Relaxed surfaces of YIr15La16O48 (P-1)

Miller indices refer to the conventional cell with roughly a = 11.8 Å, b = 11.3 Å, c = 10.9 Å, alpha = 61.0°, beta = 90.0°, gamma = 58.6°. A slab's termination, or an adsorbate's site, needn't be the most stable one. Unless it was free, the lattice is the bulk crystal's, which may come from another functional.

A (001) slab (30 Ir, 32 La, 96 O and 2 Y atoms), relaxed in r2SCAN with the first 84 atoms held:
160
Lattice="11.3205 0 0 -5.2058 10.0907 0 0 0 33.6911" pbc="T T F"
O 4.078 4.195 12.327
O -1.412 4.538 12.302
O -4.084 9.202 12.288
O 1.648 9.581 12.306
O -0.488 1.765 12.712
O 7.002 4.697 12.74
O -1.283 9.752 12.748
O 2.53 6.725 12.751
La 6.278 6.952 12.836
La 8.369 1.332 12.868
La 3.188 1.976 12.893
La 0.175 6.317 12.878
O 4.328 9.061 13.183
O 5.782 2.001 13.305
O 1.334 3.993 13.306
O -2.472 7.041 13.278
Y 0 0 13.92
Ir 5.66 0 13.92
Ir -2.603 5.045 13.92
Ir 3.057 5.045 13.92
O 4.78 6.097 14.534
O 0.332 8.09 14.535
O 8.587 3.05 14.562
O 1.787 1.03 14.657
La 2.927 8.114 14.947
La -0.164 3.139 15.003
La 5.94 3.773 14.961
La -2.255 8.758 14.972
O 7.398 0.339 15.092
O 3.584 3.366 15.089
O -0.887 5.394 15.099
O 6.603 8.326 15.128
O 4.466 0.51 15.534
O 7.526 5.553 15.538
O 2.037 5.896 15.513
O 10.199 0.889 15.551
Ir 2.92 1.716 16.197
Ir 8.498 1.745 16.228
Ir 5.951 6.717 16.197
Ir 0.278 6.765 16.175
O 6.703 2.592 16.816
O 1.288 2.86 16.833
O 4.359 7.924 16.834
O -1.477 7.633 16.858
O 2.164 0.051 17.24
O 1.411 8.162 17.24
O 9.655 3.138 17.266
O 5.185 5.08 17.253
La 5.886 0.387 17.416
La 2.841 4.684 17.387
La -2.397 5.426 17.429
La 5.883 9.74 17.439
O 8.474 0.39 17.846
O 0.214 5.424 17.805
O 7.082 7.423 17.827
O 4.029 2.387 17.859
Ir 0.068 3.428 18.426
Ir 5.728 3.428 18.426
Ir -2.535 8.474 18.426
Ir 3.125 8.474 18.426
O -0.078 1.432 19.048
O 7.427 4.47 18.994
O 2.982 6.467 19.007
O -0.832 9.525 19.026
La 2.532 1.43 19.424
La 5.57 6.469 19.437
La 0.367 7.207 19.414
La 8.615 2.172 19.466
O 6.271 1.776 19.6
O 1.801 3.718 19.587
O -2.028 6.805 19.613
O 4.839 8.785 19.613
O -1.153 3.996 20.02
O 4.753 4.264 20.037
O 1.891 9.023 20.019
O -3.593 9.314 19.995
Ir 2.958 5.112 20.625
Ir 5.505 0.139 20.656
Ir 11.178 0.091 20.678
Ir 8.536 5.14 20.656
O 9.419 0.961 21.34
O 3.93 1.303 21.315
O 1.257 5.967 21.302
O 6.99 6.347 21.319
La 5.48 3.584 8.118
O 7.377 5.983 8.185
O 4.529 1.428 8.26
La -2.739 8.006 8.342
O 7.543 0.247 8.39
O 7.659 3.033 8.449
O -0.872 5.443 8.447
O -0.454 8.198 8.406
O 1.364 1.319 8.454
O 4.407 6.159 8.466
La 0.662 3.478 8.589
La 3.748 8.402 8.57
O 3.043 3.648 8.832
O 6.143 8.581 8.776
Ir 8.32 1.493 9.536
Ir 3.044 1.735 9.548
Ir 0.094 6.641 9.536
Ir 6.072 6.672 9.551
La 0.305 9.889 9.917
La 8.55 4.678 9.995
O 2.013 7.662 10.015
O -2.345 9.746 10.045
O -1.059 2.649 10.058
O 5.869 4.662 10.141
La 0.241 0.297 10.36
La 3.23 5.374 10.488
O -3.383 7.018 10.513
O 0.847 4.964 10.568
O 3.921 9.931 10.554
O 4.647 1.95 10.824
O 1.665 2.157 11.048
O 7.683 2.632 11.075
O 4.741 7.231 11.067
O -0.429 7.778 11.101
Ir -2.3 8.383 11.627
Ir 5.873 3.319 11.696
Ir 0.114 3.363 11.656
Ir 3.149 8.37 11.661
O 4.187 6.481 21.587
O 0.932 1.526 21.669
La 3.417 8.674 21.727
La 5.554 3.092 21.846
O 7.985 3.364 21.847
La 0.304 3.785 21.833
O -0.284 8.6 21.796
La -2.743 8.175 21.936
O 6.53 0.769 22.349
O 3.083 3.956 22.257
O -1.505 5.714 22.259
O 5.978 8.821 22.313
Ir 2.667 2.01 22.774
Ir 5.809 6.73 22.886
Ir 8.416 1.535 22.978
Y 0.28 7.023 23.25
O 2.454 0.106 23.357
O 6.04 4.813 23.486
O -1.269 2.561 23.571
La 8.462 4.637 23.838
La 0.033 0.522 23.942
O 4.271 2.475 23.923
O 7.548 6.908 23.863
O 3.737 9.797 23.924
La 4.78 0.137 24.068
O 1.409 2.84 24.083
O -1.565 7.771 24.311
O 4.655 7.095 24.484
Ir 2.886 7.964 24.483
O 1.088 8.719 24.517
O 7.548 2.038 24.613
Ir 1.319 4.584 24.766
La 4.212 4.722 24.843
O 1.993 6.312 24.981
Ir -3.224 8.15 25.254
Ir 6.638 2.788 25.925
O -4.007 9.551 25.931
O 5.469 3.72 26.809

A (001) slab (30 Ir, 32 La, 96 O and 2 Y atoms), relaxed in r2SCAN with the first 88 atoms held:
160
Lattice="11.3205 0 0 -5.2058 10.0907 0 0 0 34.3124" pbc="T T F"
Ir 2.92 1.716 12.375
Ir 8.498 1.745 12.405
Ir 5.951 6.717 12.374
Ir 0.278 6.765 12.352
O 6.703 2.592 12.993
O 1.288 2.86 13.011
O -1.477 7.633 13.035
O 4.359 7.924 13.012
O 2.164 0.051 13.417
O 9.655 3.138 13.444
O 5.185 5.08 13.43
O 1.411 8.162 13.417
La 5.886 0.387 13.594
La 2.841 4.684 13.565
La -2.397 5.426 13.607
La 5.883 9.74 13.616
O 8.474 0.39 14.023
O 4.029 2.387 14.036
O 0.214 5.424 13.983
O 7.082 7.423 14.004
Ir 0.068 3.428 14.604
Ir 5.728 3.428 14.604
Ir -2.535 8.474 14.604
Ir 3.125 8.474 14.604
O -0.078 1.432 15.225
O 7.427 4.47 15.172
O 2.982 6.467 15.185
O -0.832 9.525 15.204
La 2.532 1.43 15.601
La 8.615 2.172 15.643
La 5.57 6.469 15.614
La 0.367 7.207 15.592
O 6.271 1.776 15.778
O 1.801 3.718 15.764
O -2.028 6.805 15.791
O 4.839 8.785 15.791
O -1.153 3.996 16.197
O 4.753 4.264 16.215
O 1.891 9.023 16.196
O -3.593 9.314 16.173
Ir 5.505 0.139 16.834
Ir 2.958 5.112 16.803
Ir 8.536 5.14 16.833
Ir 11.178 0.091 16.856
O 9.419 0.961 17.517
O 3.93 1.303 17.493
O 1.257 5.967 17.479
O 6.99 6.347 17.497
O 1.023 1.462 17.931
O 7.872 3.49 17.942
O 4.058 6.517 17.939
O -0.353 8.621 17.903
La 0.299 3.717 18.027
La 5.516 3.083 18.069
La -2.816 8.189 18.059
La 3.324 8.833 18.084
O -1.651 5.827 18.373
O 6.676 0.759 18.497
O 2.869 3.807 18.469
O 5.918 8.857 18.496
Ir 2.738 1.811 19.111
Ir 8.399 1.811 19.111
Y 0.136 6.856 19.111
Ir 5.796 6.856 19.111
O -1.199 2.863 19.725
O 5.674 4.856 19.725
O 1.922 7.886 19.848
O -2.598 9.906 19.753
La 8.268 4.88 20.138
La -0.039 0.539 20.152
La 3.087 5.524 20.162
La -0.028 9.995 20.194
O 8.926 0.131 20.28
O 4.454 2.16 20.29
O 0.624 5.091 20.319
O 7.534 7.195 20.283
O 1.547 2.319 20.728
O 7.378 2.661 20.704
O 4.602 7.366 20.724
O -0.986 7.745 20.742
Ir -0.029 3.483 21.388
Ir 5.62 3.531 21.366
Ir -2.687 8.601 21.419
Ir 3.055 8.573 21.388
O 3.864 4.399 22.049
O -1.62 4.69 22.025
O -4.482 9.448 22.007
O 1.424 9.717 22.024
Ir 5.692 4.401 8.056
O 10.392 1.394 8.154
O 5.433 8.725 8.223
Ir -0.16 3.032 8.502
O 3.889 4.255 8.494
O -1.231 4.657 8.587
Ir 3.584 8.533 8.563
O 7.447 4.094 8.671
O 1.728 9.471 8.679
La 7.969 1.563 8.877
La 0.018 6.647 8.942
La 6.432 6.814 9.106
O 2.42 6.925 9.074
La 3.315 1.904 9.167
O -1.252 9.737 9.191
O -2.492 6.94 9.4
O 1.106 4.542 9.456
O 5.696 1.873 9.562
Y 11.155 0.113 9.911
Ir 8.721 4.993 10.037
Ir 2.953 5.172 10.044
Ir 0.479 10.054 10.217
O 1.763 0.97 10.744
O 8.556 2.97 10.735
O 4.83 6.004 10.739
O 0.222 8.055 10.769
O 3.496 3.357 11.143
La -2.315 8.723 11.129
La 5.9 3.736 11.16
O 6.498 8.375 11.162
O 7.476 0.382 11.253
La -0.158 3.333 11.303
La 2.857 8.148 11.255
O -1.037 5.497 11.367
O 10.188 0.909 11.632
O 7.48 5.509 11.662
O 2.031 5.887 11.739
O 4.439 0.49 11.764
O -0.767 1.795 22.264
O 6.788 4.892 22.33
O 2.274 7.006 22.43
La 8.221 1.46 22.548
O -1.533 9.971 22.468
La 2.939 2.167 22.809
La -0.137 6.583 22.849
La 5.984 7.208 22.858
O 5.643 2.283 23.007
O 1.091 4.099 22.967
O -2.735 7.275 23.054
O 4.096 9.171 23.071
Ir 2.745 5.277 23.519
Ir 5.427 0.23 23.601
Ir 10.981 0.248 23.565
Ir 8.448 5.174 23.603
O 8.751 3.311 24.22
O 1.265 1.248 24.254
O 4.274 6.288 24.297
O 0.062 8.48 24.289
O -1.262 5.443 24.625
O 6.368 8.83 24.629
La -2.571 9.189 24.647
O 3.116 3.711 24.653
La 2.576 8.119 24.668
O 7.072 0.403 24.826
O 4.075 0.881 24.849
La -0.129 3.266 24.761
La 5.464 4.059 24.773
O 7.095 5.776 24.804
O 1.522 6.093 24.8
O 9.851 1.216 24.875
Ir 7.852 2.029 25.454
O 6.754 3.023 26.489

A (012) slab (30 Ir, 32 La, 96 O and 2 Y atoms), relaxed in r2SCAN with the first 64 atoms held:
160
Lattice="11.7988 0 0 0.0672 15.9169 0 0 0 26.0859" pbc="T T F"
O 11.623 6.002 11.003
O 5.768 13.932 11.043
O 5.763 5.965 11.079
O 11.687 13.823 11.072
La 8.456 1.985 11.495
La 2.6 2.07 11.505
La 2.552 9.941 11.476
La 8.467 9.922 11.473
Y 0 0 11.613
Ir 5.899 0 11.613
Ir 0.03 4.041 11.636
Ir 5.93 3.97 11.621
Ir 0.034 7.958 11.613
Ir 5.933 7.958 11.613
Ir 5.936 11.947 11.605
Ir 11.836 11.876 11.589
La 9.314 5.976 11.749
La 9.267 13.847 11.72
La 3.41 13.932 11.73
La 3.399 5.995 11.752
O 6.103 9.952 12.147
O 6.098 1.985 12.182
O 0.179 2.094 12.154
O 0.243 9.915 12.223
O 1.82 4.41 12.643
O 7.712 4.371 12.637
O 1.805 7.527 12.598
O 7.714 7.547 12.623
O 1.81 12.343 12.646
O 7.759 15.499 12.645
O 7.713 12.319 12.653
O 1.874 15.515 12.783
O 4.749 4.366 13.327
O 10.701 7.535 13.328
O 4.769 7.56 13.326
O 4.775 12.348 13.319
O 10.675 12.324 13.302
O 4.803 15.49 13.324
O 10.657 4.396 13.355
O 10.61 15.503 13.363
O 9.083 9.954 13.747
O 3.114 1.964 13.798
O 9.036 1.963 13.8
O 3.183 9.954 13.752
La 6.354 5.931 14.204
La 0.455 5.976 14.236
La 6.373 13.931 14.24
Ir 2.953 7.973 14.308
Ir 8.904 7.973 14.308
La 0.457 13.863 14.3
Ir 2.967 3.969 14.354
Ir 8.866 3.969 14.354
La 5.544 9.991 14.408
Ir 3.001 11.927 14.354
Ir 8.9 11.927 14.354
Ir 3.048 15.882 14.4
Ir 8.896 15.881 14.4
La 5.479 1.961 14.472
La 11.379 2.006 14.504
La 11.427 9.923 14.467
O 2.82 5.973 14.909
O 8.696 5.974 14.907
O 2.818 13.9 14.956
O 8.717 13.9 14.961
O 4.313 7.875 7.819
O 10.209 7.901 7.838
O 10.221 4.325 7.918
O 4.398 11.957 7.894
O 10.056 12.099 7.94
O 4.311 4.197 7.95
O 10.348 15.399 8.107
O 4.554 15.899 8.068
O 7.854 13.841 8.282
O 2.571 9.877 8.546
La 5.483 6.052 8.619
La 11.49 6.127 8.57
Ir 8.287 11.957 8.607
La 5.424 13.879 8.603
O 8.24 6.158 8.692
Ir 2.484 7.968 8.663
Ir 8.385 7.979 8.678
La 11.766 13.74 8.664
La 10.896 2.186 8.824
O 8.581 2.466 8.841
Ir 2.519 4.162 8.85
Ir 8.387 4.313 8.761
O 2.359 6.076 8.774
La 5.163 9.871 8.836
O 8.589 9.896 8.756
Ir 2.621 11.815 8.793
La 5.227 2.145 8.88
La 11.017 9.922 8.89
O 2.841 2.137 8.984
Ir 2.741 0.048 9.132
Ir 8.773 15.269 9.171
O 2.78 13.816 9.318
O 0.841 0.167 9.434
O 6.657 3.936 9.705
O 0.762 8.23 9.709
O 6.666 8.221 9.713
O 0.835 11.623 9.736
O 0.797 3.743 9.782
O 6.889 11.55 9.902
O 7.054 0.229 9.986
O 9.906 0.512 10.465
O 4.142 0.392 10.679
O 4.199 8.303 10.718
O 10.097 8.325 10.746
O 10.098 11.492 10.723
O 4.227 3.577 10.762
O 10.128 3.6 10.77
O 4.204 11.558 10.765
O 1.239 0.39 15.241
O 7.088 0.383 15.247
O 7.124 3.539 15.177
O 1.231 3.608 15.181
O 1.247 8.356 15.167
O 7.229 11.441 15.234
O 1.28 11.507 15.201
O 7.053 8.158 15.344
O 3.939 3.515 16.025
O 4.011 8.468 15.963
O 9.796 8.32 16.115
O 9.669 3.757 16.214
O 9.75 11.745 16.184
O 3.891 11.752 16.211
O 3.723 0.197 16.324
O 9.608 0.269 16.262
O 11.594 5.961 16.744
La 8.072 2.009 17.034
La 2.295 10.052 16.981
La 2.188 1.887 17.105
Ir 11.451 3.946 17.14
O 5.065 5.898 17.093
Ir 11.582 8.02 17.08
Y 5.81 7.963 17.207
La 8.332 10.141 17.199
O 11.616 10.067 17.208
O 5.885 10.22 17.225
Ir 11.468 12.069 17.185
Ir 5.65 12.182 17.151
O 11.311 13.979 17.166
O 5.6 1.899 17.341
O 11.464 1.939 17.299
Ir 5.379 3.948 17.261
La 2.545 5.923 17.298
La 9.024 6.176 17.278
O 5.424 14.052 17.251
Ir 5.532 15.905 17.332
Ir 11.42 15.888 17.252
La 2.7 13.983 17.411
La 8.637 14.095 17.421
O 7.097 4.237 17.901
O 1.449 4.03 18
O 1.599 7.894 17.969
O 1.473 12.142 18.027
O 7.439 12.261 18.049
O 7.754 7.868 18.099
O 1.438 15.785 18.11
O 7.373 15.872 18.136

A (100) slab (30 Ir, 32 La, 96 O and 2 Y atoms), relaxed in r2SCAN with the first 84 atoms held:
160
Lattice="10.965 0 0 -5.4506 9.8865 0 0 0 34.6355" pbc="T T F"
Y 0 0 12.569
Ir 5.483 0 12.569
Ir -2.725 4.943 12.569
Ir 2.757 4.943 12.569
O -1.007 5.947 13.263
O 4.467 5.979 13.284
La -2.567 8.013 13.428
La 2.819 8.011 13.468
O 3.352 3.244 13.594
O 8.785 3.226 13.623
O 3.768 0.376 13.738
O 9.213 0.418 13.822
O 1.173 1.392 13.787
O 6.495 1.385 13.761
O 0.558 8.381 13.89
O 6.047 8.305 13.957
La 0.126 3.58 14.082
La 5.627 3.601 14.114
O 1.721 5.661 14.244
O 7.24 5.665 14.262
Ir 0.008 6.678 14.938
Ir 8.178 1.742 14.975
Ir 2.788 1.788 14.954
Ir 5.522 6.651 14.991
O -1.696 7.703 15.649
O 3.811 7.707 15.656
La -0.115 9.81 15.774
La 5.399 9.763 15.889
O -0.561 4.982 15.979
O 4.881 4.953 15.987
O -1.033 2.104 16.12
O 4.496 2.105 16.146
O 1.714 3.148 16.132
O 2.179 0.26 16.245
O 7.2 3.165 16.159
O 7.609 0.255 16.293
La -2.851 5.338 16.487
La 2.637 5.331 16.472
O 1.056 7.429 16.591
O 6.528 7.414 16.653
Ir 0.001 3.5 17.318
Ir 5.484 3.5 17.318
Ir -2.724 8.443 17.318
Ir 2.758 8.443 17.318
O -1.012 9.473 17.983
O 4.461 9.458 18.044
La 2.853 1.662 18.149
La 8.331 1.669 18.163
O 3.358 6.745 18.342
O -2.177 6.741 18.39
O 3.767 3.836 18.476
O -1.712 3.852 18.504
O 1.035 4.896 18.515
O 6.471 4.895 18.49
O 6.086 2.048 18.649
O 0.563 2.018 18.656
La 0.117 7.124 18.746
La 5.631 7.077 18.862
O -3.753 9.184 18.986
O 1.706 9.18 18.979
Ir 5.445 0.35 19.645
Ir -0.006 0.322 19.698
Ir -2.786 5.212 19.682
Ir 2.789 5.258 19.66
O 3.727 1.336 20.374
O 9.246 1.34 20.391
La 5.34 3.399 20.521
La -0.124 3.42 20.553
O 4.958 8.505 20.746
O -0.531 8.582 20.679
O -1.171 5.609 20.848
O 1.754 6.583 20.813
O 4.472 5.615 20.875
O 7.199 6.624 20.897
O 2.182 3.774 21.012
O 7.615 3.756 21.042
La -2.881 8.874 21.208
La 2.697 8.876 21.168
O 6.5 1.021 21.352
O 1.009 1.054 21.373
Ir 2.727 2.057 22.067
Ir 8.21 2.057 22.067
Y 0.002 7 22.067
Ir 5.485 7 22.067
Ir 0.004 6.306 8.338
O -1.71 7.183 8.529
Ir 8.443 1.275 8.637
O -0.963 2.377 8.557
O 0.475 4.575 8.582
O 4.614 2.406 8.654
La 3.162 4.211 8.671
O 2.802 9.382 8.706
O 5.696 4.87 9.079
La 7.934 5.203 9.081
O -2.462 9.809 9.079
La 0.647 0.137 9.168
O 3.274 6.475 9.157
O 6.614 7.677 9.164
La 5.218 0.205 9.285
O 0.733 7.841 9.259
O 1.672 2.285 9.465
O 7.449 2.774 9.46
Ir 0.016 3.253 10.063
Ir -2.632 8.118 10.145
Ir 2.541 8.081 10.123
Ir 5.607 3.221 10.229
O -1.634 4.412 10.831
La 5.124 6.43 10.83
O 3.782 4.076 10.93
O -0.348 1.672 11.23
La -0.02 6.316 11.234
O 4.223 8.61 11.216
O 4.989 1.504 11.277
O -3.315 6.477 11.314
O 1.665 9.62 11.299
O -3.693 9.337 11.38
O -1.016 8.476 11.479
O 2.223 6.707 11.625
La 2.685 1.876 11.674
La 8.125 1.874 11.704
O 1.05 3.982 11.817
O 6.584 3.914 11.934
O -1.099 3.133 22.731
O 4.452 3.016 22.792
O 3.184 0.272 23.046
La -2.772 5.142 22.959
La 2.931 5.13 22.971
O 3.771 7.473 23.164
O 1.183 8.427 23.196
O 8.867 0.554 23.306
La 5.461 0.667 23.323
O -1.832 7.345 23.253
O 5.868 5.477 23.444
O 0.548 5.476 23.504
O -4.473 8.254 23.49
O 1.76 2.921 23.74
La 0.382 0.621 23.846
O 7.118 2.571 23.79
Ir 5.469 3.741 24.53
Ir -0.059 3.768 24.475
Ir -2.636 8.741 24.538
Ir 2.762 8.824 24.462
O -1.897 4.242 25.174
O 3.846 4.722 25.172
La 5.009 6.985 25.323
O -0.791 8.947 25.296
La 0.444 6.759 25.523
O 2.611 7.115 25.522
O 4.442 9.283 25.514
O 2.279 0.527 25.559
La 8.533 1.801 25.559
O -0.22 2.11 25.61
O 5.055 2.387 25.961
La 2.39 2.782 25.993
Ir -2.95 5.664 26.015
O -2.881 7.463 25.988
O 0.885 4.556 26.104
O 6.474 4.557 26.069
O 1.732 9.657 26.051
Ir 5.44 0.612 26.159

A (110) slab (30 Ir, 32 La, 96 O and 2 Y atoms), relaxed in r2SCAN with the first 84 atoms held:
160
Lattice="10.965 0 0 -5.4526 9.9266 0 0 0 34.5588" pbc="T T F"
Y 0 0 12.55
Ir 5.483 0 12.55
Ir -2.726 4.963 12.55
Ir 2.756 4.963 12.55
O -1.685 8.917 13.249
O 3.761 8.849 13.314
La 5.397 6.714 13.397
La -0.117 6.838 13.408
O 4.956 1.701 13.606
O -0.533 1.788 13.659
O 1.704 3.588 13.738
O 7.21 3.582 13.744
O -1.014 4.626 13.728
O 4.459 4.563 13.732
O 2.157 6.437 13.877
O -3.274 6.485 13.867
La 2.695 1.405 14.083
La 8.082 1.366 14.092
O -4.28 9.166 14.235
O 1.042 9.189 14.222
Ir 5.506 3.199 14.931
Ir -0.008 3.258 14.942
Ir 2.726 8.131 14.916
Ir -2.665 8.165 14.954
O -0.956 7.116 15.604
O 4.48 7.14 15.595
La -2.6 5.071 15.763
La 2.878 5.059 15.773
O 3.333 9.856 15.943
O -2.101 9.889 15.952
O 1.047 1.82 16.08
O 6.521 1.809 16.117
O 3.793 2.832 16.106
O 9.24 2.847 16.097
O 0.633 4.705 16.277
O 6.075 4.689 16.251
La 0.175 9.495 16.445
La 5.638 9.52 16.415
O -3.739 7.433 16.598
O 1.748 7.411 16.621
Ir 2.757 1.437 17.279
Ir 8.24 1.437 17.279
Ir 0.031 6.401 17.279
Ir 5.513 6.401 17.279
O -1.686 5.39 17.937
O 3.8 5.368 17.961
La -0.113 3.306 18.114
La 5.389 3.281 18.143
O -0.571 8.096 18.282
O 4.952 8.112 18.308
O 9.958 1.065 18.441
O 1.721 0.043 18.453
O 7.24 0.027 18.462
O 4.467 1.054 18.479
O 2.163 2.912 18.607
O 7.694 2.946 18.616
La -2.816 7.742 18.785
La 2.662 7.73 18.796
O 1.018 5.685 18.955
O 6.547 5.661 18.964
Ir 2.726 4.636 19.605
Ir 8.301 4.67 19.643
Ir 0.07 9.543 19.617
Ir 5.521 9.602 19.628
O -0.981 3.612 20.337
O 4.342 3.636 20.323
La 2.819 1.469 20.476
La 8.398 1.508 20.466
O 3.336 6.316 20.692
O -2.095 6.364 20.682
O -4.397 8.238 20.827
O 1.076 8.175 20.831
O -1.642 9.213 20.821
O 3.817 9.219 20.815
O 6.047 1.087 20.9
O 0.558 1.173 20.953
O 7.266 3.952 21.245
La 0.179 5.963 21.151
La 5.629 6.087 21.162
O 1.747 3.884 21.309
Ir 0.032 2.875 22.009
Y 5.514 2.875 22.009
Ir -2.694 7.838 22.009
Ir 2.788 7.838 22.009
O 3.963 2.286 8.526
O 9.184 2.282 8.535
Ir 5.4 3.601 8.513
Ir -0.272 3.269 8.6
O 5.364 5.399 8.61
O -0.156 5.229 8.737
La 5.305 0.011 8.77
La -5.334 9.801 8.838
O 7.574 0.041 9.148
O -3.849 7.388 9.144
O -1.111 7.874 9.128
O 4.433 7.996 9.112
O 2.325 0.188 9.179
O 1.673 7.161 9.241
La -2.642 5.446 9.299
La 2.747 5.213 9.385
O 6.312 2.225 9.463
O 1.45 3.165 9.51
Ir 8.126 1.707 10.09
Ir 5.539 6.68 10.126
Ir 2.861 1.861 10.176
Ir 0.032 6.616 10.208
O 9.865 0.79 10.74
O 4.415 0.634 10.866
La 2.788 8.555 10.908
O 8.704 3.574 11.045
La -2.581 8.597 10.974
O 3.449 3.591 11.179
O 6.587 5.298 11.331
O -1.749 6.317 11.337
O 3.786 6.313 11.327
O 5.948 8.157 11.407
O 1.053 5.33 11.477
O 0.482 8.211 11.47
La 5.677 3.114 11.71
La 0.054 3.23 11.698
O 7.197 1.042 11.849
O 1.712 1.182 11.757
O 9.31 1.886 22.649
O 3.696 1.929 22.716
La 0.017 9.518 22.906
La 5.443 9.662 22.939
O -0.354 4.594 23.059
O 4.834 4.794 23.083
O 7.181 6.354 23.096
O 1.769 6.441 23.183
O -1.014 7.427 23.242
O 2.341 9.426 23.338
La 2.56 4.168 23.398
La 8.373 4.209 23.353
O 4.456 7.573 23.365
O -3.173 9.324 23.418
O 0.918 2.051 23.7
O 6.696 2.12 23.671
Ir 2.744 1.219 24.388
Ir 8.408 1.246 24.421
Ir 0.147 6.075 24.461
Ir 5.603 6.08 24.488
O 4.48 0.371 24.989
O 9.995 0.171 25.141
O 6.39 4.443 25.317
La 2.771 8.218 25.333
O 0.534 7.81 25.376
O 8.984 2.994 25.499
O 1.118 4.543 25.469
La -2.312 8.26 25.464
O -1.347 5.903 25.72
La 5.806 2.054 25.842
O 3.166 2.702 25.816
La 0.22 2.02 25.911
O 4.251 5.906 25.917
O 1.853 0.31 25.99
O 7.404 0.478 26.025
O 6.955 6.738 25.988
Ir 8.013 4.983 26.075
Ir 2.984 4.636 26.155

A (011) slab (30 Ir, 32 La, 96 O and 2 Y atoms), relaxed in r2SCAN with the first 84 atoms held:
160
Lattice="11.2895 0 0 -5.16 10.0817 0 0 0 33.7574" pbc="T T F"
O 7.275 2.235 12.294
O 1.844 2.564 12.305
O 4.906 7.606 12.31
O -0.941 7.316 12.377
O 3.371 0.034 12.749
O 6.457 5.05 12.739
O 10.203 2.055 12.774
O 2.003 7.081 12.774
La 5.788 9.833 12.829
La 5.731 0.471 12.922
La 2.734 4.767 12.916
La -2.517 5.508 12.914
O 4.589 2.789 13.336
O 0.134 4.779 13.306
O -3.67 7.812 13.32
O 3.213 9.815 13.326
Ir 2.871 1.73 13.893
Ir 8.452 1.76 13.929
Ir 5.909 6.727 13.893
Ir 0.285 6.766 13.957
O 1.211 0.734 14.531
O 8.634 3.745 14.549
O 4.2 5.712 14.556
O 0.436 8.761 14.565
La -0.053 3.074 14.942
La 6.051 3.718 14.969
La 3.055 8.039 14.982
O 5.477 8.364 15.015
La -2.128 8.729 14.968
O 6.759 1.418 15.142
O 2.341 3.383 15.12
O -1.435 6.431 15.136
O 3.877 0.876 15.522
O 9.648 1.208 15.461
O 6.954 5.936 15.524
O 1.496 6.227 15.547
Y 0 0 16.207
Ir 5.645 0 16.207
Ir -2.58 5.041 16.207
Ir 3.065 5.041 16.207
O 4.634 3.855 16.866
O -0.824 4.145 16.889
O 2.252 9.206 16.891
O -3.518 8.874 16.952
O 7.564 3.651 17.278
O 3.788 6.699 17.293
O -0.63 8.664 17.271
La 8.257 1.353 17.445
O 0.653 1.717 17.398
La 3.075 2.042 17.431
La 0.078 6.364 17.445
La 6.182 7.007 17.471
O 5.694 1.321 17.848
O 1.929 4.37 17.857
O -2.505 6.337 17.865
O 4.918 9.348 17.882
Ir 5.844 3.315 18.456
Ir 0.22 3.355 18.52
Ir -2.323 8.322 18.484
Ir 3.258 8.351 18.52
O 2.916 0.267 19.087
O 9.8 2.269 19.094
O 5.996 5.302 19.107
O 1.541 7.293 19.077
La 8.646 4.574 19.499
La 3.396 5.315 19.497
La 0.398 9.611 19.491
La 0.342 0.249 19.585
O 4.126 3.001 19.639
O -4.074 8.027 19.639
O -0.327 5.031 19.674
O 2.758 10.048 19.664
O 7.07 2.765 20.036
O 1.223 2.475 20.104
O 4.285 7.517 20.108
O -1.145 7.847 20.12
Ir 2.998 1.61 20.73
Ir 8.642 1.61 20.73
Ir 0.418 6.651 20.73
Ir 6.062 6.651 20.73
O 1.981 5.456 21.34
O 10.215 0.455 21.423
O 4.773 0.745 21.356
O 7.839 5.785 21.351
O 1.566 5.794 8.219
La 3.491 8.271 8.167
O 9.606 0.329 8.253
O 6.599 1.453 8.434
O 9.39 3.63 8.449
La 0.39 3.774 8.356
O 1.474 0.43 8.453
O 4.556 5.643 8.484
O -1.473 6.38 8.491
O 1.295 8.752 8.505
La 5.202 3.399 8.575
La -2.977 8.359 8.6
O 2.831 3.225 8.788
O 5.934 8.166 8.831
Ir 11.086 0 9.543
Ir 5.809 0.215 9.586
Ir 2.892 5.131 9.574
Ir -2.419 5.185 9.593
La 8.624 1.936 9.956
O -0.011 2.065 10.088
O 6.921 4.117 10.074
La 0.435 7.111 10.065
O -1.277 9.166 10.104
O 3.095 7.138 10.166
La 2.623 1.427 10.396
O 1.045 4.753 10.547
La 5.752 6.425 10.485
O 5.005 1.879 10.581
O -3.153 6.888 10.613
O 4.293 9.841 10.799
O -3.985 9.66 11.034
O -1.862 4.038 11.144
O 4.213 4.607 11.089
O 1.271 9.175 11.149
Ir -0.016 3.401 11.689
Ir 5.761 3.428 11.689
Ir -2.463 8.487 11.71
Ir 3.087 8.475 11.726
O 9.348 3.242 21.733
O 4.811 5.294 21.674
O 1.894 0.166 21.754
La 5.671 3.141 21.861
O 1.035 8.376 21.867
La 3.405 8.731 21.882
La 0.434 3.679 21.954
La -2.647 7.933 21.97
O -0.714 6.032 22.347
O 7.481 1.055 22.374
O 3.162 2.976 22.358
O 5.932 7.91 22.382
Ir 5.722 0.033 22.967
Ir -2.319 4.875 23.032
Ir 3.174 5.114 22.967
Ir -5.005 9.887 22.967
O 0.263 1.762 23.599
O 2.997 7.041 23.562
O -1.033 9.032 23.557
La 2.902 1.057 23.923
La 9.145 1.841 23.927
O 5.291 1.766 24.034
O 7.458 3.758 23.951
La 0.481 7.111 24.025
O 4.575 9.553 23.971
O -1.004 3.858 24.232
O 1.581 4.938 24.257
O 4.576 4.853 24.495
O -2.142 6.275 24.462
O -3.88 9.29 24.537
O 1.446 9.611 24.614
La 5.061 7.322 24.671
Ir 1 3.25 24.831
Ir -3.302 7.577 25.004
Y 5.832 3.436 25.195
O 2.275 2.319 25.786
Ir 2.465 9.07 25.957
O 3.77 8.296 26.783
